Relaxed surfaces of BaTbCuSeS2 (Cmcm)

Miller indices refer to the conventional cell with roughly a = 4.1 Å, b = 13.6 Å, c = 10.6 Å. A slab's termination, or an adsorbate's site, needn't be the most stable one. Unless it was free, the lattice is the bulk crystal's, which may come from another functional.

A (130) slab (8 Ba, 8 Cu, 16 S, 8 Se and 8 Tb atoms), relaxed in r2SCAN:
48
Lattice="9.2043 0 0 0 10.5439 0 0 0 27.3991" pbc="T T F"
Se 3.031 7.908 8.399
Cu 5.419 7.908 8.439
Ba 8.978 7.908 8.48
S 6.476 5.988 8.861
S 6.476 9.828 8.861
Tb 3.883 5.349 9.375
Tb 3.883 10.466 9.375
S 1.207 0.646 9.51
S 1.207 4.626 9.51
Se 4.606 2.636 9.585
Ba 7.932 2.636 9.731
Cu 2.186 2.636 10.176
Cu 2.843 7.908 10.923
Se 0.404 7.908 11.549
Ba 6.415 7.908 11.502
S 3.802 6.023 11.918
S 3.802 9.793 11.918
Tb 1.109 0.02 12.179
Tb 1.109 5.252 12.179
S 7.686 0.734 12.497
S 7.686 4.538 12.497
Se 1.927 2.636 12.775
Ba 5.15 2.636 12.833
Cu 8.698 2.636 13.329
Cu 0.093 7.908 14.07
Ba 3.641 7.908 14.566
Se 6.864 7.908 14.624
S 1.105 6.006 14.902
S 1.105 9.81 14.902
Tb 7.682 5.292 15.22
Tb 7.682 10.524 15.22
S 4.989 0.751 15.481
S 4.989 4.521 15.481
Ba 2.376 2.636 15.897
Se 8.387 2.636 15.85
Cu 5.948 2.636 16.476
Cu 6.605 7.908 17.223
Ba 0.859 7.908 17.668
Se 4.185 7.908 17.814
S 7.584 5.918 17.889
S 7.584 9.898 17.889
Tb 4.908 0.077 18.024
Tb 4.908 5.195 18.024
S 2.315 0.716 18.538
S 2.315 4.556 18.538
Ba 9.018 2.636 18.919
Cu 3.372 2.636 18.96
Se 5.76 2.636 19

A (011) slab (6 Ba, 6 Cu, 12 S, 6 Se and 6 Tb atoms), relaxed in r2SCAN:
36
Lattice="4.062 0 0 0 17.3654 0 0 0 28.8981" pbc="T T F"
Cu 0 3.402 8.242
Se 2.031 4.647 8.486
S 0 1.18 8.682
S 2.031 9.03 9.759
Tb 2.031 2.218 10.032
Ba 0 6.335 10.298
Tb 0 10.798 10.277
S 2.031 12.711 10.266
Ba 0 15.083 10.665
Se 2.031 17.252 11.775
S 0 3.239 11.864
Cu 2.031 8.939 12.05
Cu 0 1.044 12.636
S 2.031 6.769 12.843
Se 0 10.184 12.939
S 0 14.581 13.912
Ba 2.031 3.441 14.191
Tb 0 7.762 14.449
Tb 2.031 16.445 14.449
Ba 2.031 12.084 14.707
S 0 0.943 14.986
Se 0 5.34 15.959
S 2.031 8.756 16.055
Cu 0 14.481 16.262
Cu 2.031 6.586 16.848
S 0 12.286 17.034
Se 2.031 15.638 17.123
Ba 0 0.442 18.233
S 2.031 2.814 18.632
Tb 0 4.727 18.621
Ba 0 9.19 18.6
Tb 2.031 13.306 18.866
S 2.031 6.494 19.139
S 0 14.345 20.216
Se 2.031 10.878 20.412
Cu 0 12.122 20.656

A (131) slab (8 Ba, 8 Cu, 16 S, 8 Se and 8 Tb atoms), relaxed in r2SCAN with the first 19 atoms held:
48
Lattice="9.2043 0 0 2.6889 10.9747 0 0 0 27.0398" pbc="T T F"
Tb 1.138 2.531 11.278
Ba 7.82 10.747 11.332
S 7.684 1.735 11.425
Se 9.572 5.252 11.356
Cu 11.359 10.631 11.731
S 3.796 7.001 12.192
Tb 10.342 7.596 12.741
S 7.684 8.192 13.29
Cu 9.326 4.561 13.75
S 1.107 2.483 14.056
Ba 3.66 4.446 14.149
Se 11.112 9.94 14.125
Tb 7.653 1.687 14.203
Se 6.883 4.408 14.281
Ba 5.131 9.902 14.257
S 4.995 0.89 14.35
Cu 8.67 9.787 14.656
S 10.311 6.156 15.117
Tb 7.653 6.752 15.666
Se 4.654 0.705 8.145
S 6.55 4.263 8.224
Se 3.038 6.132 8.289
Ba 7.687 1.41 8.391
Cu 5.415 6.17 8.388
S 1.286 2.646 8.505
Tb 3.952 3.392 8.533
Ba 9.024 6.48 8.524
Cu 2.5 0.833 9.072
S 6.434 7.885 9.368
Tb 3.859 8.304 9.946
S 10.404 9.05 10.263
Cu 2.814 5.443 10.731
Se 4.572 10.762 11.122
S 3.814 3.383 11.163
Ba 6.419 5.33 11.352
S 4.966 7.373 16.088
Cu 6.647 3.66 16.772
S 7.625 1.604 16.939
Tb 4.977 0.796 16.96
Cu 6.1 9.043 17.142
Se 8.461 9.082 17.094
Se 4.16 3.465 17.191
S 2.383 0.022 17.271
Ba 2.442 9.068 17.361
Ba 10.131 3.867 17.466
S 7.518 5.386 18.011
Tb 4.865 5.837 18.234
S 2.541 6.515 18.986
